Relaxed surfaces of Ca6Au2PbSb3Cs2 (I4mm)

Miller indices refer to the conventional cell with roughly a = 5.3 Å, c = 32.9 Å. A slab's termination, or an adsorbate's site, needn't be the most stable one. Unless it was free, the lattice is the bulk crystal's, which may come from another functional.

A (001) slab (2 Au, 6 Ca, 2 Cs, 1 Pb and 3 Sb atoms), relaxed in r2SCAN+rVV10 with the first 6 atoms held:
14
Lattice="5.2769 0 0 0 5.2769 0 0 0 30.5401" pbc="T T F"
Sb 0 0 13.239
Au 2.638 2.638 13.575
Ca 2.638 0 15.26
Ca 0 2.638 15.26
Au 2.638 2.638 17.036
Pb 0 0 17.267
Cs 0 0 8.217
Sb 2.638 2.638 9.777
Ca 2.638 0 11.548
Ca 0 2.638 11.548
Ca 2.638 0 19.047
Ca 0 2.638 19.047
Sb 2.638 2.638 20.809
Cs 0 0 22.359

A (101) slab (4 Au, 12 Ca, 4 Cs, 2 Pb and 6 Sb atoms), relaxed in r2SCAN+rVV10 with the first 12 atoms held:
28
Lattice="5.2769 0 0 -2.6384 16.7412 0 0 0 26.2736" pbc="T T F"
Au 0 13.83 11.116
Ca 2.638 15.494 11.381
Au 2.638 0.506 11.661
Ca 0 2.488 11.978
Sb 2.638 4.236 12.257
Cs 2.638 8.096 12.873
Ca 0 11.407 13.401
Sb 2.638 13.082 13.668
Ca 0 15.078 13.987
Pb 0 0.319 14.303
Ca 2.638 2.072 14.583
Cs 0 5.338 15.104
Ca 0 12.175 8.373
Sb 2.638 13.813 8.387
Ca 0 15.815 8.76
Pb 0 1.142 8.99
Ca 2.638 2.692 9.539
Cs 0 6.261 9.976
Sb 0 10.036 10.594
Ca 2.638 11.735 10.778
Sb 0 9.299 15.834
Ca 2.638 10.965 16.089
Au 0 12.93 16.101
Ca 2.638 14.744 16.437
Au 0 16.615 16.521
Ca 0 1.792 17.342
Sb 2.638 3.376 17.373
Cs 2.638 7.141 18.044

A (103) slab (6 Au, 18 Ca, 6 Cs, 3 Pb and 9 Sb atoms), relaxed in r2SCAN+rVV10 with the first 14 atoms held:
42
Lattice="5.2769 0 0 -2.6384 18.3292 0 0 0 29.9762" pbc="T T F"
Cs 0 4.116 12.949
Ca 0 10.418 13.042
Au 0 16.513 13.034
Sb 2.638 11.949 13.774
Ca 2.638 18.323 13.901
Ca 0 13.771 14.647
Sb 2.638 1.59 14.665
Sb 0 7.703 14.667
Ca 2.638 9.279 15.421
Pb 2.638 15.582 15.514
Au 0 11.113 16.299
Ca 0 17.183 16.281
Cs 2.638 5.116 16.354
Ca 2.638 12.632 17.027
Cs 0 6.415 8.171
Ca 0 12.53 8.471
Sb 2.638 14.097 8.902
Au 2.638 0.466 9.029
Ca 0 2.228 8.991
Sb 2.638 3.817 9.649
Ca 0 15.942 9.785
Sb 0 9.821 9.973
Ca 2.638 11.423 10.622
Pb 2.638 17.876 10.635
Au 0 13.368 11.547
Ca 2.638 1.264 11.639
Cs 2.638 7.329 11.617
Ca 2.638 14.878 12.183
Cs 0 1.827 17.696
Au 0 14.331 17.684
Ca 0 8.043 17.802
Sb 2.638 9.565 18.561
Ca 2.638 16.05 18.718
Ca 0 11.612 19.293
Sb 0 17.654 19.397
Sb 0 5.423 19.62
Ca 2.638 6.934 20.323
Pb 2.638 13.32 20.479
Au 0 8.951 20.799
Ca 0 14.95 20.916
Cs 2.638 2.745 21.073
Ca 2.638 10.454 21.546

A (116) slab (8 Au, 24 Ca, 8 Cs, 4 Pb and 12 Sb atoms), relaxed in r2SCAN+rVV10 with the first 22 atoms held:
56
Lattice="7.4626 0 0 0 19.9652 0 0 0 28.7404" pbc="T T F"
Cs 0 17.468 12.142
Au 0 10.975 12.252
Pb 3.731 11.167 12.381
Ca 1.866 8.459 12.801
Ca 5.597 8.459 12.801
Sb 0 5.739 13.212
Au 3.731 6.018 13.401
Cs 3.731 19.432 13.472
Ca 1.866 3.289 13.806
Ca 5.597 3.289 13.806
Sb 0 0.795 14.371
Sb 0 14.103 14.369
Ca 1.866 11.591 14.922
Ca 5.597 11.591 14.922
Cs 3.731 15.376 15.231
Au 3.731 8.883 15.341
Pb 0 9.075 15.471
Ca 1.866 6.367 15.89
Ca 5.597 6.367 15.89
Sb 3.731 3.647 16.302
Au 0 3.926 16.491
Cs 0 17.34 16.561
Sb 0 17.955 8.371
Cs 3.731 19.437 8.577
Ca 1.803 15.537 8.744
Ca 5.66 15.537 8.744
Pb 0 12.899 9.206
Au 3.731 12.977 9.61
Ca 1.895 10.441 9.776
Ca 5.568 10.441 9.776
Sb 3.731 7.903 9.921
Cs 0 1.34 10.302
Au 0 8.07 10.54
Ca 1.994 5.56 10.774
Ca 5.469 5.56 10.774
Sb 3.731 2.955 11.206
Sb 3.731 16.113 11.156
Ca 1.834 13.649 11.863
Ca 5.628 13.649 11.863
Ca 1.846 1.193 16.895
Ca 5.617 1.193 16.895
Sb 3.731 11.935 17.518
Sb 3.731 18.693 17.549
Ca 1.989 9.33 17.937
Ca 5.474 9.33 17.937
Au 0 6.767 18.139
Cs 0 13.49 18.415
Ca 1.889 4.239 18.949
Ca 5.574 4.239 18.949
Pb 3.731 6.898 18.89
Au 3.731 1.762 19.189
Sb 0 1.792 19.424
Ca 1.81 19.293 19.999
Ca 5.653 19.293 19.999
Cs 3.731 15.36 20.093
Sb 0 16.884 20.341

A (301) slab (12 Au, 36 Ca, 12 Cs, 6 Pb and 18 Sb atoms), relaxed in r2SCAN+rVV10 with the first 31 atoms held:
84
Lattice="5.2769 0 0 -2.6384 49.6661 0 0 0 26.7408" pbc="T T F"
Cs 2.638 42.326 11.525
Ca 0 45.673 11.703
Sb 2.638 47.367 11.793
Ca 0 49.386 11.9
Pb 0 1.724 12.007
Ca 2.638 3.497 12.101
Cs 0 6.8 12.277
Sb 0 10.771 12.488
Ca 2.638 12.516 12.581
Au 0 14.546 12.689
Ca 2.638 16.228 12.779
Au 0 18.002 12.873
Ca 2.638 20.005 12.98
Sb 0 21.773 13.074
Cs 0 25.677 13.281
Ca 2.638 29.024 13.459
Sb 0 30.719 13.55
Ca 2.638 32.737 13.657
Pb 0 34.741 13.764
Ca 2.638 36.514 13.858
Cs 0 39.817 14.034
Sb 0 43.788 14.245
Ca 2.638 45.533 14.338
Au 0 47.563 14.446
Ca 2.638 49.245 14.535
Au 2.638 1.353 14.63
Ca 0 3.357 14.736
Sb 2.638 5.125 14.83
Cs 2.638 9.028 15.038
Ca 0 12.376 15.216
Sb 2.638 14.07 15.306
Sb 0 30.776 8.184
Ca 2.638 32.818 8.293
Ca 2.638 29.161 8.372
Pb 0 34.918 8.412
Cs 0 40.303 8.739
Ca 2.638 36.548 8.761
Ca 2.638 45.665 8.92
Sb 0 44.099 9.087
Ca 0 3.781 9.344
Au 0 47.649 9.389
Ca 2.638 49.52 9.435
Sb 2.638 5.35 9.644
Au 2.638 1.741 9.759
Cs 2.638 9.11 9.757
Sb 2.638 14.283 9.904
Ca 0 12.791 10.149
Ca 0 16.339 10.13
Pb 2.638 18.379 10.156
Ca 0 19.971 10.53
Cs 2.638 23.527 10.575
Sb 2.638 27.321 10.839
Ca 0 29.028 10.822
Au 2.638 31.163 10.927
Au 2.638 34.426 10.944
Ca 0 32.769 10.965
Ca 0 36.664 11.188
Sb 2.638 38.472 11.203
Ca 0 16.095 15.36
Pb 2.638 18.173 15.648
Ca 0 19.99 15.617
Cs 2.638 23.208 15.794
Au 2.638 30.813 15.981
Au 2.638 34.535 16.016
Sb 2.638 27.197 16.11
Ca 0 32.673 16.131
Ca 0 28.874 16.177
Sb 2.638 38.116 16.479
Ca 0 36.523 16.631
Cs 2.638 41.868 16.777
Ca 0 45.558 16.78
Ca 2.638 3.079 17.17
Sb 2.638 47.015 17.189
Ca 0 49.08 17.179
Pb 0 1.437 17.379
Cs 0 6.711 17.537
Sb 0 10.522 17.64
Au 0 14.138 17.712
Au 0 17.915 17.68
Ca 2.638 15.966 17.877
Ca 2.638 12.07 17.977
Sb 0 21.514 18.287
Ca 2.638 19.942 18.443
Cs 0 25.32 18.57

A (318) slab (14 Au, 42 Ca, 14 Cs, 7 Pb and 21 Sb atoms), relaxed in r2SCAN+rVV10 with the first 37 atoms held:
98
Lattice="16.687 0 0 5.0061 17.8286 0 0 0 27.1005" pbc="T T F"
Ca 0.834 0.937 11.416
Ca 9.178 0.937 11.416
Sb 6.675 3.124 11.433
Pb 16.687 16.592 11.394
Au 15.018 2.812 11.559
Ca 4.172 5.009 11.571
Ca 12.515 5.009 11.571
Sb 10.012 6.942 11.691
Cs 5.006 11.254 11.749
Cs 13.35 9.055 12.637
Sb 8.343 13.304 12.721
Ca 5.84 15.258 12.832
Ca 14.184 15.258 12.832
Pb 11.681 17.217 12.941
Au 20.024 17.431 12.854
Ca 4.172 1.562 12.963
Ca 12.515 1.562 12.963
Sb 1.669 3.748 12.98
Au 10.012 3.436 13.106
Ca 7.509 5.634 13.119
Ca 15.853 5.634 13.119
Sb 5.006 7.567 13.238
Cs 16.687 11.879 13.297
Cs 8.343 9.679 14.185
Sb 20.024 13.929 14.268
Au 10.012 0.228 14.402
Ca 9.178 15.883 14.379
Ca 17.521 15.883 14.379
Pb 1.669 0.013 14.488
Ca 7.509 2.187 14.51
Ca 15.853 2.187 14.51
Sb 13.35 4.373 14.528
Au 5.006 4.061 14.653
Ca 2.503 6.259 14.666
Ca 10.847 6.259 14.666
Sb 16.687 8.192 14.785
Cs 11.681 12.503 14.844
Ca 19.899 13.879 7.93
Ca 12.4 14.538 8.094
Pb 9.575 15.647 8.108
Ca 7.108 17.666 8.256
Sb 16.578 1.954 8.415
Cs 15.445 9.763 8.423
Ca 15.58 17.703 8.387
Ca 5.415 3.468 8.474
Au 8.179 1.877 8.612
Ca 14.283 3.875 8.613
Au 17.964 15.898 8.616
Sb 3.648 5.865 8.665
Cs 6.52 7.913 9.594
Ca 15.958 14.019 9.602
Sb 11.685 2.506 9.685
Ca 17.761 4.464 9.712
Sb 18.321 12.002 9.688
Pb 4.824 15.836 9.747
Ca 5.98 0.193 9.784
Ca 7.439 14.278 9.831
Ca 14.25 0.4 9.871
Au 3.414 1.949 10.008
Ca 9.249 4.306 10.11
Au 13.607 16.204 10.063
Sb 15.076 6.355 10.215
Cs 10.196 10.667 10.226
Sb 13.277 12.864 10.701
Cs 18.483 8.38 10.986
Au 8.372 16.935 11.026
Ca 10.715 14.735 11.195
Ca 19.162 14.58 11.356
Ca 20.706 16.591 15.72
Au 4.877 1.028 15.81
Ca 12.461 16.275 15.79
Sb 15.044 14.475 15.881
Ca 10.894 2.91 15.979
Ca 2.398 3.005 15.993
Au 16.236 4.717 16.025
Cs 3.529 10.148 15.984
Sb 8.34 4.855 16.202
Ca 14.07 6.89 16.319
Ca 5.929 7.015 16.321
Sb 11.709 8.87 16.267
Cs 6.736 13.104 16.441
Pb 13.089 0.508 16.492
Au 0.373 0.993 16.981
Cs 14.867 10.824 17.242
Ca 15.257 17.271 17.246
Sb 10.017 15.212 17.409
Ca 5.79 3.392 17.495
Au 11.839 5.295 17.51
Sb 3.544 5.483 17.608
Ca 7.932 17.465 17.597
Ca 14.202 3.313 17.681
Ca 17.482 6.603 17.734
Sb 7.09 9.486 17.703
Ca 9.391 7.466 17.807
Pb 6.244 0.132 18.223
Cs 18.39 14.599 18.204
Sb 15.204 0.35 18.735
Cs 9.998 11.52 18.926

A (117) slab (16 Au, 48 Ca, 16 Cs, 8 Pb and 24 Sb atoms), relaxed in r2SCAN+rVV10 with the first 46 atoms held:
112
Lattice="7.4626 0 0 3.7313 42.136 0 0 0 28.5817" pbc="T T F"
Ca 1.866 7.19 12.068
Ca 5.597 7.19 12.068
Cs 7.463 16.223 12.071
Cs 7.463 40.309 12.077
Sb 7.463 4.448 12.279
Au 3.731 4.712 12.487
Sb 3.731 34.928 12.582
Ca 1.866 1.96 12.691
Ca 5.597 1.96 12.691
Ca 5.597 32.383 12.948
Ca 9.328 32.383 12.948
Sb 3.731 41.568 13.072
Au 7.463 29.652 13.169
Pb 3.731 29.833 13.312
Cs 3.731 18.085 13.541
Ca 5.597 27.102 13.532
Ca 9.328 27.102 13.532
Cs 7.463 36.135 13.535
Sb 7.463 24.359 13.743
Sb 7.463 12.704 14.046
Au 3.731 24.623 13.951
Ca 5.597 21.871 14.155
Ca 9.328 21.871 14.155
Ca 1.866 10.158 14.412
Ca 5.597 10.158 14.412
Sb 7.463 19.343 14.536
Au 3.731 7.427 14.633
Pb 7.463 7.609 14.776
Ca 1.866 4.877 14.996
Ca 5.597 4.877 14.996
Cs 3.731 13.91 14.999
Cs 3.731 37.996 15.005
Sb 3.731 2.135 15.207
Au 7.463 2.399 15.415
Sb 7.463 32.615 15.51
Ca 5.597 41.783 15.619
Ca 9.328 41.783 15.619
Ca 5.597 30.07 15.876
Ca 9.328 30.07 15.876
Sb 7.463 39.255 16
Au 3.731 27.339 16.096
Pb 7.463 27.52 16.24
Cs 7.463 15.772 16.469
Ca 5.597 24.789 16.46
Ca 9.328 24.789 16.46
Cs 3.731 33.822 16.463
Sb 7.463 16.983 8.334
Ca 1.804 14.551 8.551
Ca 5.658 14.551 8.551
Cs 3.731 18.467 8.649
Pb 7.463 11.882 8.818
Sb 3.731 6.867 9.137
Cs 7.463 0.326 9.206
Ca 1.913 9.404 9.175
Ca 5.549 9.404 9.175
Au 3.731 11.938 9.221
Ca 1.987 4.486 9.83
Ca 5.475 4.486 9.83
Au 7.463 6.989 9.781
Sb 7.463 36.953 9.835
Sb 3.731 1.891 10.112
Ca 5.652 34.511 10.051
Ca 9.273 34.511 10.051
Pb 7.463 31.83 10.267
Cs 7.463 20.182 10.517
Cs 3.731 38.252 10.527
Sb 3.731 26.77 10.613
Au 3.731 31.871 10.644
Ca 5.573 29.315 10.671
Ca 9.352 29.315 10.671
Sb 3.731 14.942 10.995
Au 7.463 26.887 11.247
Ca 5.461 24.361 11.303
Ca 9.464 24.361 11.303
Au 7.463 9.764 11.544
Ca 1.839 12.428 11.519
Ca 5.624 12.428 11.519
Sb 3.731 21.72 11.529
Pb 3.731 9.901 11.883
Sb 3.731 22.1 16.633
Sb 3.731 10.321 17.034
Au 7.463 22.357 16.982
Ca 1.849 19.584 17.075
Ca 5.614 19.584 17.075
Au 7.463 5.102 17.271
Ca 1.994 7.685 17.25
Ca 5.469 7.685 17.25
Sb 3.731 17.07 17.546
Ca 1.885 2.531 17.888
Ca 5.578 2.531 17.888
Au 3.731 0.031 17.957
Pb 3.731 5.183 18.037
Cs 7.463 11.796 18.034
Cs 7.463 35.905 18.027
Sb 7.463 0.044 18.175
Sb 3.731 30.131 18.444
Ca 5.543 39.675 18.539
Ca 9.382 39.675 18.539
Au 7.463 25.004 18.738
Ca 5.479 27.546 18.724
Ca 9.447 27.546 18.724
Sb 3.731 37.237 18.713
Au 3.731 19.957 19.401
Ca 5.56 22.436 19.381
Ca 9.365 22.436 19.381
Cs 7.463 31.639 19.355
Pb 3.731 25.075 19.522
Sb 7.463 19.968 19.644
Cs 3.731 13.527 19.845
Ca 1.807 17.463 20.028
Ca 5.655 17.463 20.028
Sb 7.463 15.037 20.208

A (301) slab (12 Au, 36 Ca, 12 Cs, 6 Pb and 18 Sb atoms), relaxed in r2SCAN+rVV10 with the first 31 atoms held:
84
Lattice="5.2769 0 0 -2.6384 49.6661 0 0 0 26.7431" pbc="T T F"
Pb 2.638 18.373 11.433
Ca 0 20.146 11.527
Cs 2.638 23.449 11.703
Sb 2.638 27.419 11.914
Ca 0 29.165 12.007
Au 2.638 31.195 12.115
Ca 0 32.877 12.205
Au 2.638 34.65 12.299
Ca 0 36.654 12.405
Sb 2.638 38.422 12.5
Cs 2.638 42.326 12.707
Ca 0 45.673 12.885
Sb 2.638 47.367 12.975
Ca 0 49.386 13.083
Pb 0 1.724 13.189
Ca 2.638 3.497 13.284
Cs 0 6.8 13.459
Sb 0 10.771 13.671
Ca 2.638 12.516 13.764
Au 0 14.546 13.872
Ca 2.638 16.228 13.961
Au 0 18.002 14.055
Ca 2.638 20.005 14.162
Sb 0 21.773 14.256
Cs 0 25.677 14.464
Ca 2.638 29.024 14.642
Sb 0 30.719 14.732
Ca 2.638 32.737 14.839
Pb 0 34.741 14.946
Ca 2.638 36.514 15.04
Cs 0 39.817 15.216
Cs 0 7.148 8.145
Ca 2.638 12.553 8.293
Sb 0 10.967 8.482
Au 0 14.644 8.807
Ca 2.638 20.418 8.774
Ca 2.638 16.464 8.872
Sb 0 21.99 9.071
Au 0 18.31 9.236
Cs 0 25.757 9.192
Sb 0 30.939 9.33
Ca 2.638 29.446 9.58
Ca 2.638 32.992 9.56
Pb 0 35.025 9.575
Ca 2.638 36.634 9.957
Cs 0 40.271 9.97
Ca 2.638 45.636 10.115
Sb 0 44.058 10.295
Ca 0 3.62 10.552
Sb 2.638 5.297 10.578
Au 0 47.642 10.572
Ca 2.638 49.487 10.614
Au 2.638 1.69 10.919
Cs 2.638 9.263 10.958
Ca 0 12.565 11.074
Sb 2.638 14.256 11.144
Ca 0 16.284 11.369
Sb 0 43.743 15.549
Ca 2.638 45.545 15.574
Au 0 47.723 15.683
Ca 2.638 49.282 15.773
Ca 0 3.538 15.892
Sb 2.638 5.253 15.884
Au 2.638 1.345 15.978
Cs 2.638 8.977 16.19
Ca 0 12.548 16.202
Sb 2.638 13.987 16.615
Ca 0 16.069 16.602
Ca 0 19.73 16.596
Pb 2.638 18.087 16.8
Cs 2.638 23.362 16.97
Sb 2.638 27.161 17.062
Au 2.638 30.753 17.153
Au 2.638 34.525 17.185
Ca 0 32.607 17.304
Ca 0 28.712 17.402
Sb 2.638 38.072 17.692
Ca 0 36.493 17.818
Cs 2.638 41.842 18.015
Ca 0 45.628 17.996
Ca 2.638 3.37 18.33
Sb 2.638 47.084 18.397
Ca 0 49.189 18.446
Pb 0 1.584 18.455

A (100) slab (8 Au, 24 Ca, 8 Cs, 4 Pb and 12 Sb atoms), relaxed in r2SCAN+rVV10 with the first 28 atoms held:
56
Lattice="5.2769 0 0 0 33.064 0 0 0 24.2953" pbc="T T F"
Ca 2.638 0 10.828
Pb 0 2.007 10.828
Ca 2.638 3.782 10.828
Cs 0 7.09 10.828
Sb 0 11.067 10.828
Ca 2.638 12.814 10.828
Au 0 14.847 10.828
Ca 2.638 16.532 10.828
Au 0 18.308 10.828
Ca 2.638 20.314 10.828
Sb 0 22.085 10.828
Cs 0 25.994 10.828
Ca 2.638 29.346 10.828
Sb 0 31.043 10.828
Ca 0 0 13.467
Au 2.638 1.776 13.467
Ca 0 3.782 13.467
Sb 2.638 5.553 13.467
Cs 2.638 9.462 13.467
Ca 0 12.814 13.467
Sb 2.638 14.511 13.467
Ca 0 16.532 13.467
Pb 2.638 18.539 13.467
Ca 0 20.314 13.467
Cs 2.638 23.622 13.467
Sb 2.638 27.598 13.467
Ca 0 29.346 13.467
Au 2.638 31.379 13.467
Ca 0 3.92 8.06
Sb 2.638 14.45 8.063
Pb 2.638 18.536 8.085
Ca 0 29.179 8.055
Cs 2.638 9.265 8.19
Ca 0 16.514 8.183
Cs 2.638 23.818 8.204
Sb 2.638 5.498 8.276
Sb 2.638 27.614 8.315
Ca 0 0.003 8.359
Ca 0 12.973 8.392
Ca 0 20.167 8.384
Au 2.638 31.219 8.414
Au 2.638 1.893 8.584
Au 0 18.425 15.711
Ca 2.638 3.635 15.911
Au 0 14.687 15.882
Ca 2.638 16.535 15.936
Ca 2.638 29.505 15.903
Sb 0 11.082 15.98
Sb 0 22.03 16.019
Cs 0 7.286 16.091
Cs 0 25.797 16.105
Ca 2.638 33.045 16.113
Pb 0 2.004 16.211
Ca 2.638 12.647 16.24
Ca 2.638 20.452 16.235
Sb 0 30.982 16.232

A (2 1 11) slab (12 Au, 36 Ca, 12 Cs, 6 Pb and 18 Sb atoms), relaxed in r2SCAN+rVV10 with the first 31 atoms held:
84
Lattice="11.7995 0 0 3.5398 21.0184 0 0 0 27.1897" pbc="T T F"
Ca 9.44 5.04 11.566
Ca 3.54 14.583 11.575
Au 5.9 12.255 11.902
Ca 8.26 10.201 12.015
Au 10.62 8.076 12.183
Ca 1.18 5.769 12.494
Ca 7.08 15.311 12.503
Sb 9.44 13.248 12.623
Cs 11.799 1.71 12.681
Sb 3.54 3.648 12.659
Ca 11.799 10.93 12.943
Cs 11.799 20.134 13.217
Pb 2.36 8.622 13.254
Sb 8.26 18.143 13.28
Ca 4.72 6.497 13.422
Ca 10.62 16.04 13.431
Au 12.979 13.712 13.759
Ca 3.54 11.659 13.871
Au 5.9 9.533 14.039
Ca 8.26 7.226 14.35
Ca 14.159 16.769 14.359
Cs 7.08 3.167 14.537
Sb 10.62 5.105 14.516
Sb 4.72 14.705 14.479
Ca 7.08 12.387 14.799
Cs 3.54 0.573 15.074
Pb 9.44 10.08 15.11
Sb 3.54 19.6 15.136
Ca 11.799 7.955 15.279
Ca 5.9 17.497 15.287
Au 8.26 15.169 15.615
Ca 5.785 7.369 8.485
Au 3.676 9.402 8.459
Ca 10.448 3.096 8.712
Sb 7.032 10.233 8.704
Ca 4.7 12.272 8.741
Au 8.209 5.486 8.914
Cs 13.299 20.013 8.872
Sb 1.028 1.143 9.051
Ca 9.346 8.213 9.255
Pb 11.652 6.07 9.466
Sb 5.991 15.013 9.612
Cs 9.223 17.285 9.578
Ca 2.231 3.878 9.669
Ca 8.156 12.824 9.75
Ca 13.092 8.827 10.099
Au 10.611 10.844 10.268
Au 3.674 6.61 10.558
Cs 4.516 0.429 10.735
Sb 8.188 2.212 10.678
Ca 5.942 4.346 10.66
Sb 2.383 11.792 10.747
Ca 11.93 13.797 10.8
Cs 4.739 18.647 11.123
Ca 4.762 9.541 11.158
Sb 12.922 16.701 11.356
Pb 7.083 7.228 11.484
Ca 10.699 13.14 15.627
Ca 9.486 18.363 16.133
Ca 3.511 8.696 16.301
Au 13.138 11.305 16.341
Sb 11.765 16.265 16.286
Sb 5.952 6.604 16.444
Cs 2.325 4.631 16.561
Ca 14.085 14.088 16.813
Cs 10.833 1.871 16.988
Ca 6.87 9.57 16.983
Au 3.637 16.797 17.139
Sb 7.247 0.044 17.15
Pb 4.529 11.692 17.227
Ca 13.024 18.908 17.167
Au 8.511 12.4 17.436
Ca 5.929 14.617 17.537
Ca 10.649 10.158 18.009
Ca 4.943 19.44 18.127
Cs 9.57 5.908 18.171
Sb 12.858 8.013 18.199
Ca 9.635 15.23 18.324
Sb 7.359 17.423 18.255
Sb 2.483 1.187 18.683
Pb 11.722 12.892 18.814
Cs 5.51 3.433 18.889
Ca 8.388 20.345 18.998
Ca 2.212 10.694 19.147

A (112) slab (6 Au, 18 Ca, 6 Cs, 3 Pb and 9 Sb atoms), relaxed in r2SCAN+rVV10 with the first 17 atoms held:
42
Lattice="7.4626 0 0 0 16.9478 0 0 0 27.2993" pbc="T T F"
Ca 1.866 11.268 11.83
Ca 5.597 11.268 11.83
Sb 3.731 3.774 12.051
Cs 0 5.273 12.389
Ca 1.866 14.894 12.648
Ca 5.597 14.894 12.648
Cs 3.731 7.587 12.912
Sb 0 9.152 13.265
Ca 1.866 1.636 13.481
Ca 5.597 1.636 13.481
Sb 3.731 12.512 14.023
Au 0 12.84 14.097
Au 0 16.215 14.859
Pb 3.731 16.441 14.91
Ca 1.866 10.446 15.47
Ca 5.597 10.446 15.47
Sb 0 2.952 15.691
Cs 3.711 6.089 8.272
Ca 2.767 12.147 8.401
Sb 0.001 4.604 8.577
Cs 7.402 8.5 9.172
Ca 5.609 15.441 9.237
Ca 1.96 15.737 9.299
Ca 5.612 2.547 9.825
Sb 3.719 9.729 9.818
Ca 1.819 2.565 9.903
Sb 0.2 13.172 9.987
Au 3.694 13.689 10.656
Au 3.878 0.231 11.052
Pb 7.403 0.31 11.248
Cs 3.685 4.918 16.027
Ca 5.676 14.148 16.018
Ca 1.82 14.087 16.079
Ca 5.622 0.727 17.005
Ca 1.577 0.39 17.127
Sb 3.764 8.935 17.385
Sb 7.385 12.018 17.699
Au 3.917 15.105 18.073
Au 6.79 15.4 18.375
Cs 0.058 8.108 18.475
Ca 4.179 11.806 18.566
Pb 1.624 14.073 19.446

A (219) slab (12 Au, 36 Ca, 12 Cs, 6 Pb and 18 Sb atoms), relaxed in r2SCAN+rVV10 with the first 28 atoms held:
84
Lattice="11.7995 0 0 -3.5398 19.6489 0 0 0 27.5316" pbc="T T F"
Cs -1.18 16.234 12.161
Au 1.18 2.97 12.267
Ca 10.62 5.102 12.3
Ca 5.9 9.505 12.276
Sb 3.54 11.613 12.325
Sb 2.36 18.166 12.323
Ca 3.54 0.644 12.359
Au 8.26 7.157 12.382
Cs 7.08 13.601 12.45
Sb 0 8.078 13.193
Ca 2.36 5.74 13.293
Ca 9.44 10.143 13.269
Ca 7.08 1.282 13.352
Pb 4.72 3.413 13.385
Cs 5.9 17.51 14.147
Ca 10.62 1.919 14.344
Au 8.26 4.245 14.253
Ca 5.9 6.377 14.286
Ca 1.18 10.781 14.262
Sb -1.18 12.889 14.31
Sb -2.36 19.441 14.308
Au 3.54 8.432 14.368
Cs 2.36 14.876 14.436
Sb 7.08 9.353 15.179
Ca 2.36 2.557 15.337
Ca 9.44 7.015 15.278
Ca 4.72 11.418 15.255
Pb 0 4.688 15.371
Cs 8.622 13.825 8.113
Ca 3.21 6.632 8.371
Sb 1.452 9.041 8.39
Ca -2.628 17.966 8.382
Ca 8.05 2.66 8.528
Cs 4.581 11.143 8.537
Sb -0.197 16.062 8.488
Au 5.81 4.884 8.603
Au 10.585 0.79 8.862
Sb 9.311 5.448 9.107
Ca 0.997 18.726 9.341
Pb 2.047 1.198 9.412
Ca -0.094 3.474 9.405
Ca 7.152 7.523 9.386
Ca -1.071 8.13 9.936
Cs 3.277 15.129 10.055
Cs 0.044 12.287 10.245
Sb 8.253 10.293 10.299
Sb 6.961 16.859 10.282
Ca 3.654 3.742 10.373
Ca 4.753 19.034 10.357
Au 6.048 1.64 10.543
Au 1.251 5.988 10.513
Sb 4.706 6.809 11.183
Ca 2.385 8.888 11.303
Ca 7.09 4.516 11.399
Pb 9.425 2.176 11.479
Ca 8.196 19.582 11.479
Ca 1.277 7.642 16.167
Cs 1.161 18.801 16.217
Ca 8.431 11.924 16.33
Sb 8.33 1.087 16.35
Ca 5.875 3.134 16.411
Cs -2.114 16.041 16.424
Au -1.191 9.491 16.614
Au 3.61 5.591 16.695
Sb 6.178 14.151 16.831
Sb 2.376 10.695 17.142
Ca 9.254 3.975 17.198
Ca 0.05 12.821 17.315
Ca 4.607 8.35 17.352
Pb 6.878 5.99 17.568
Au -0.884 6.668 17.888
Cs 0.154 0.177 17.995
Au 5.897 10.951 17.979
Sb 1.388 15.45 18.053
Sb 3.427 2.274 18.239
Ca 1.183 4.397 18.299
Ca 8.212 8.833 18.292
Ca 3.531 13.345 18.293
Cs 4.244 17.652 18.734
Ca 0.337 9.39 19.155
Sb -1.973 11.408 19.234
Pb 2.338 7.006 19.321
Ca 4.609 4.824 19.44
Ca 7.292 12.891 19.469
